Relaxed crystal structures

Cu3MnTe4 (P-43m), relaxed in r2SCAN+rVV10:
{"group": "P-43m", "cell": {"a": 5.753}, "sites": [["Cu", "3c", 0, 0.5, 0.5], ["Mn", "1b", 0.5, 0.5, 0.5], ["Te", "4e", 0.2311, 0.2311, 0.2311]]}

RbCuMnTe2 (I-4m2), relaxed in r2SCAN+rVV10:
{"group": "I-4m2", "cell": {"a": 4.301, "c": 15.149}, "sites": [["Rb", "2a", 0, 0, 0], ["Cu", "2c", 0, 0.5, 0.25], ["Mn", "2d", 0, 0.5, 0.75], ["Te", "4e", 0, 0, 0.3567]]}

Cu2MnTe2 (F-43m), relaxed in r2SCAN+rVV10:
{"group": "F-43m", "cell": {"a": 11.964}, "sites": [["Cu", "4a", 0, 0, 0], ["Cu", "4c", 0.25, 0.25, 0.25], ["Cu", "24f", 0.2473, 0, 0], ["Mn", "16e", 0.6256, 0.6256, 0.6256], ["Te", "16e", 0.3727, 0.3727, 0.3727], ["Te", "16e", 0.8706, 0.8706, 0.8706]]}

Cu4MnTe4 (I-42m), relaxed in r2SCAN+rVV10:
{"group": "I-42m", "cell": {"a": 5.886, "c": 11.925}, "sites": [["Cu", "4c", 0, 0.5, 0], ["Cu", "4e", 0, 0, 0.231], ["Mn", "2a", 0, 0, 0], ["Te", "8i", 0.2344, 0.2344, 0.3726]]}

Cu2MnSiTe4 (I-42m), relaxed in r2SCAN+rVV10:
{"group": "I-42m", "cell": {"a": 6.048, "c": 11.737}, "sites": [["Cu", "4d", 0, 0.5, 0.25], ["Mn", "2a", 0, 0, 0], ["Si", "2b", 0, 0, 0.5], ["Te", "8i", 0.2368, 0.2368, 0.3687]]}

NaCuMnTe2 (P3m1), relaxed in r2SCAN+rVV10:
{"group": "P3m1", "cell": {"a": 4.335, "c": 7.64}, "sites": [["Na", "1a", 0, 0, 0], ["Cu", "1b", "1/3", "2/3", 0.3699], ["Mn", "1c", "2/3", "1/3", 0.5885], ["Te", "1b", "1/3", "2/3", 0.7279], ["Te", "1c", "2/3", "1/3", 0.2447]]}

NaCuMgTe2 (P3m1), relaxed in r2SCAN+rVV10:
{"group": "P3m1", "cell": {"a": 4.419, "c": 7.911}, "sites": [["Na", "1a", 0, 0, 0], ["Cu", "1b", "1/3", "2/3", 0.2675], ["Mg", "1c", "2/3", "1/3", 0.6026], ["Te", "1b", "1/3", "2/3", 0.7458], ["Te", "1c", "2/3", "1/3", 0.2521]]}

NaCuMgTe2 (P2/m), relaxed in r2SCAN+rVV10:
{"group": "P2/m", "cell": {"a": 7.669, "b": 4.418, "c": 7.61, "beta": 88.67}, "sites": [["Na", "1a", 0, 0, 0], ["Na", "1e", 0.5, 0.5, 0], ["Mg", "2m", 0.3231, 0, 0.3763], ["Cu", "2n", 0.1808, 0.5, 0.6075], ["Te", "2m", 0.3278, 0, 0.7408], ["Te", "2n", 0.1466, 0.5, 0.2566]]}

Cu2MnGeTe4 (I-42m), relaxed in r2SCAN+rVV10:
{"group": "I-42m", "cell": {"a": 6.079, "c": 11.873}, "sites": [["Cu", "4d", 0, 0.5, 0.25], ["Mn", "2a", 0, 0, 0], ["Ge", "2b", 0, 0, 0.5], ["Te", "8i", 0.2433, 0.2433, 0.3658]]}

CuMnTe4 (P2/m), relaxed in r2SCAN+rVV10:
{"group": "P2/m", "cell": {"a": 5.572, "b": 3.956, "c": 7.104, "beta": 91.07}, "sites": [["Cu", "1a", 0, 0, 0], ["Mn", "1f", 0, 0.5, 0.5], ["Te", "2m", 0.3053, 0, 0.3672], ["Te", "2n", 0.2185, 0.5, 0.8475]]}

CuMnTe4 (P21/c), relaxed in r2SCAN+rVV10:
{"group": "P2_1/c", "cell": {"a": 6.715, "b": 6.733, "c": 6.736, "beta": 90.11}, "sites": [["Cu", "2a", 0, 0, 0], ["Mn", "2d", 0.5, 0, 0.5], ["Te", "4e", 0.1146, 0.1215, 0.3786], ["Te", "4e", 0.3739, 0.6163, 0.3845]]}

Cu3Mn3Te8 (R-3m), relaxed in r2SCAN+rVV10:
{"group": "R-3m", "cell": {"a": 7.864, "c": 19.427}, "sites": [["Cu", "3a", 0, 0, 0], ["Cu", "6c", 0, 0, 0.3767], ["Mn", "9d", 0.5, 0, 0.5], ["Te", "6c", 0, 0, 0.2456], ["Te", "18h", 0.1578, 0.8422, 0.0849]]}
